Relaxed surfaces of MgAl2SnN4 (I-42m)

Miller indices refer to the conventional cell with roughly a = 4.6 Å, c = 9.2 Å. A slab's termination, or an adsorbate's site, needn't be the most stable one. Unless it was free, the lattice is the bulk crystal's, which may come from another functional.

A (110) slab (8 Al, 4 Mg, 16 N and 4 Sn atoms), relaxed in r2SCAN with the first 16 atoms held:
32
Lattice="5.6281 0 0 -1.9191 5.2908 0 0 0 25.6282" pbc="T T F"
Mg 0 0 10.391
N 1.976 0.589 10.391
Sn 1.855 2.645 10.391
N 3.829 3.233 10.391
Al 2.814 0 12.006
N 4.58 0.735 12.007
Al -0.96 2.645 12.006
N 0.807 3.38 12.005
Sn 0 0 13.621
N 1.975 0.587 13.621
Mg 1.855 2.645 13.621
N 3.83 3.234 13.621
Al 2.814 0 15.237
N 4.58 0.735 15.236
Al -0.96 2.645 15.237
N 0.807 3.38 15.238
N 1.959 0.646 7.213
Mg 1.909 2.607 7.208
N 3.77 3.229 7.213
Sn -1.77 5.186 7.309
N 4.559 0.75 8.725
Al 2.803 0.006 8.752
Al 4.659 2.654 8.752
N 0.796 3.387 8.755
N 1.939 0.599 16.835
N 3.807 3.264 16.835
Sn 1.856 2.644 16.888
Mg 5.615 0.009 16.966
Al -0.832 2.517 18.239
Al 1.059 5.215 18.239
N 4.506 0.787 18.524
N 0.743 3.425 18.457

A (102) slab (14 Al, 7 Mg, 28 N and 7 Sn atoms), relaxed in r2SCAN:
56
Lattice="4.5689 0 0 0 12.9788 0 0 0 24.2341" pbc="T T F"
N 0.986 4.763 7.143
N 0.951 11.278 7.236
Mg 0.112 0.097 7.277
N 1.209 1.721 7.327
N 1.153 8.186 7.337
Sn 0.112 6.487 7.39
Al 0.196 3.159 7.49
Al 0.171 9.714 7.534
Al 2.275 1.622 8.811
N 3.412 3.167 8.793
Mg 2.277 4.855 8.819
N 3.363 9.642 8.773
Sn 2.255 11.416 8.79
N 3.428 0.108 8.934
Al 2.274 8.113 8.884
N 3.381 6.59 8.969
N 1.143 1.554 10.415
N 1.107 8.051 10.404
Al 0.001 0.023 10.474
Sn 4.565 3.254 10.522
Al 4.557 6.501 10.52
Mg 4.544 9.792 10.51
N 1.136 4.983 10.573
N 1.151 11.473 10.572
N 3.399 6.445 12.023
N 3.42 12.924 12.013
Mg 2.281 1.664 12.117
Al 2.266 4.898 12.127
Sn 2.255 8.154 12.117
Al 2.266 11.41 12.107
N 3.42 3.384 12.222
N 3.399 9.862 12.211
Sn 4.565 0.075 13.712
N 1.151 4.835 13.662
Mg 4.544 6.515 13.724
Al 4.557 9.807 13.714
N 1.136 11.324 13.661
N 1.143 1.775 13.819
Al 0.001 3.305 13.76
N 1.107 8.257 13.83
N 3.428 3.221 15.301
N 3.381 9.717 15.265
N 3.412 0.161 15.441
Al 2.275 1.707 15.423
Sn 2.255 4.891 15.444
Al 2.274 8.194 15.35
Mg 2.277 11.452 15.415
N 3.363 6.665 15.461
Al 0.196 0.169 16.744
Al 0.171 6.594 16.7
Sn 0.112 9.821 16.844
N 1.209 1.607 16.907
N 1.153 8.121 16.897
Mg 0.112 3.231 16.957
N 0.951 5.03 16.998
N 0.986 11.544 17.091

A (112) slab (16 Al, 8 Mg, 32 N and 8 Sn atoms), relaxed in r2SCAN with the first 24 atoms held:
64
Lattice="5.6281 0 0 0 12.9227 0 0 0 24.9016" pbc="T T F"
Mg 1.919 0 11.716
Al 4.733 1.615 11.716
Sn 1.919 3.231 11.716
Al 4.733 4.846 11.716
Mg 1.919 6.461 11.716
Al 4.733 8.077 11.716
Sn 1.919 9.692 11.716
Al 4.733 11.307 11.716
N 5.572 0 12.305
N 5.573 3.231 12.304
N 5.572 6.461 12.305
N 5.573 9.692 12.304
N 2.967 1.616 12.451
N 2.967 4.845 12.451
N 2.967 8.078 12.451
N 2.967 11.307 12.451
Sn 0.065 0 14.362
Al 2.879 1.615 14.362
Mg 0.065 3.231 14.362
Al 2.879 4.846 14.362
Sn 0.065 6.461 14.362
Al 2.879 8.077 14.362
Mg 0.065 9.692 14.362
Al 2.879 11.307 14.362
N 0.491 2.644 7.314
N 0.491 3.818 7.314
Sn 3.842 0.02 8.619
Sn 3.842 6.441 8.619
Al 0.898 1.66 9.181
Mg 3.821 3.231 9.228
Al 0.898 4.802 9.181
Mg 3.803 9.692 9.189
Al 0.906 8.024 9.376
Al 0.906 11.36 9.376
N 1.802 0.026 9.474
N 1.802 6.436 9.474
N 1.776 9.692 9.481
N 1.841 3.231 9.642
N 4.784 1.578 9.794
N 4.784 4.884 9.794
N 4.768 8.056 9.783
N 4.768 11.328 9.783
N 3.716 0.033 14.929
N 3.716 6.428 14.929
N 3.705 9.692 14.877
N 1.103 1.646 14.996
N 3.709 3.231 14.956
N 1.103 4.815 14.996
N 1.126 8.065 14.985
N 1.126 11.319 14.985
Al 1.302 1.637 16.869
Al 1.302 4.825 16.869
Al 0.993 8.061 17.005
Al 0.993 11.323 17.005
Sn 3.884 3.231 17.075
Mg 3.615 6.618 17.079
Sn 3.827 9.692 17.076
Mg 3.615 12.766 17.079
N 1.823 9.692 17.4
N 1.7 0.05 17.5
N 1.889 3.231 17.497
N 1.7 6.412 17.5
N 4.863 8.029 17.45
N 4.863 11.355 17.45

A (111) slab (14 Al, 7 Mg, 28 N and 7 Sn atoms), relaxed in r2SCAN with the first 20 atoms held:
56
Lattice="6.4614 0 0 -3.2307 9.7667 0 0 0 24.5684" pbc="T T F"
N 1.616 4.488 10.632
N 4.845 4.488 10.632
Al 1.615 0.572 10.971
Al 4.846 0.572 10.971
N 0 1.538 11.311
N 3.231 1.539 11.309
Sn 0 7.629 11.733
Mg 3.231 7.629 11.733
N -1.614 8.837 12.156
N 1.614 8.837 12.156
Al -1.615 4.921 12.495
Al 1.615 4.921 12.495
N 0 5.888 12.834
N 3.231 5.887 12.835
Sn 0 2.212 13.258
Mg 3.231 2.212 13.258
N 1.614 3.419 13.681
N 4.847 3.419 13.681
Al -1.615 9.27 14.02
Al 1.615 9.27 14.02
Sn 0 4.525 7.178
Mg 3.231 4.468 7.256
N -1.642 5.481 7.657
N 1.642 5.481 7.657
N 0 2.558 8.09
N 3.231 2.569 8.125
Al 1.607 1.666 8.247
Al 4.854 1.666 8.247
Sn 3.231 8.603 8.249
Mg 0 8.719 8.815
N 1.605 0.096 9.114
N 4.857 0.096 9.114
Al -1.635 6.018 9.441
Al 1.635 6.018 9.441
N 3.231 7.009 9.704
N 0 6.951 9.757
Mg 0 3.323 10.263
Sn 3.231 3.318 10.273
N 0 0.437 14.276
N 3.231 0.442 14.34
Sn 3.231 6.49 14.844
Mg 0 6.527 14.859
N -1.622 7.731 15.148
N 1.622 7.731 15.148
Al 1.625 3.816 15.6
Al 4.836 3.816 15.6
N 0 4.706 15.723
N 3.231 4.745 15.844
Sn 3.231 1.129 16.358
N 1.591 2.247 16.565
N 4.87 2.247 16.565
Al -1.645 8.438 16.869
Al 1.645 8.438 16.869
Mg 0 1.227 17.128
N 0 9.051 17.34
N 3.231 8.988 17.468
